Relaxed point defects in NiPt2Pd5 (P4/mmm)

Each is one defect in a periodic cell, named by the atoms that it adds and removes. Nearby atoms may have rearranged, and its site needn't be the most stable one. Unless it was free, the lattice is the bulk crystal's, which may come from another functional.

One interstitial H atom (HNi8Pd40Pt16, net moment 28.7 μB), relaxed in r2SCAN with the lattice free:
65
Lattice="-5.5005 -5.5013 0 -11.001 0 0 27.5026 0 -15.4468" pbc="T T T"
Ni 16.507 -2.753 -15.438
Ni 19.251 -2.753 -15.438
Ni 13.751 -2.748 -15.438
Ni 22.007 -2.748 -15.438
Ni 16.506 0 -15.44
Ni 19.252 0 -15.44
Ni 22.005 0 -15.445
Ni 24.754 0 -15.445
Pt 9.629 -4.126 -13.721
Pt 12.379 -4.126 -13.719
Pt 15.128 -4.126 -13.721
Pt 17.879 -4.128 -13.719
Pt 12.379 -1.374 -13.719
Pt 15.129 -1.375 -13.721
Pt 17.879 -1.375 -13.719
Pt 20.629 -1.375 -13.721
Pd 8.253 -2.75 -11.699
Pd 11.004 -2.751 -11.699
Pd 13.754 -2.751 -11.699
Pd 16.504 -2.75 -11.699
Pd 11.003 0 -11.701
Pd 13.754 0 -11.701
Pd 16.505 0 -11.698
Pd 19.253 0 -11.698
Pd 4.127 -4.127 -9.714
Pd 6.878 -4.128 -9.713
Pd 9.629 -4.127 -9.714
Pd 12.379 -4.126 -9.704
Pd 6.878 -1.376 -9.704
Pd 9.628 -1.374 -9.714
Pd 12.379 -1.373 -9.713
Pd 15.13 -1.374 -9.714
Pd 5.498 -2.761 -7.748
Pd 8.258 -2.761 -7.748
Pd 2.758 -2.74 -7.748
Pd 10.998 -2.74 -7.748
Pd 5.495 0 -7.739
Pd 8.262 0 -7.739
Pd 11.005 0 -7.739
Pd 13.752 0 -7.739
Pd -4.123 -4.141 -5.756
Pd -1.384 -4.124 -5.757
Pd 1.378 -4.064 -5.798
Pd 4.139 -4.124 -5.757
Pd -1.361 -1.378 -5.757
Pd 1.378 -1.361 -5.756
Pd 4.117 -1.378 -5.757
Pd 6.878 -1.438 -5.798
H 6.878 0 -4.775
Pd -5.501 -2.761 -3.745
Pd -2.745 -2.761 -3.745
Pd 0 -2.74 -3.745
Pd 2.755 -2.74 -3.745
Pd -2.695 0 -3.712
Pd 0.015 0 -3.744
Pd 2.741 0 -3.744
Pd 5.45 0 -3.712
Pt -9.623 -4.121 -1.716
Pt -6.868 -4.122 -1.71
Pt -4.123 -4.126 -1.717
Pt -1.378 -4.122 -1.71
Pt -6.878 -1.38 -1.71
Pt -4.123 -1.381 -1.716
Pt -1.368 -1.38 -1.71
Pt 1.378 -1.375 -1.717
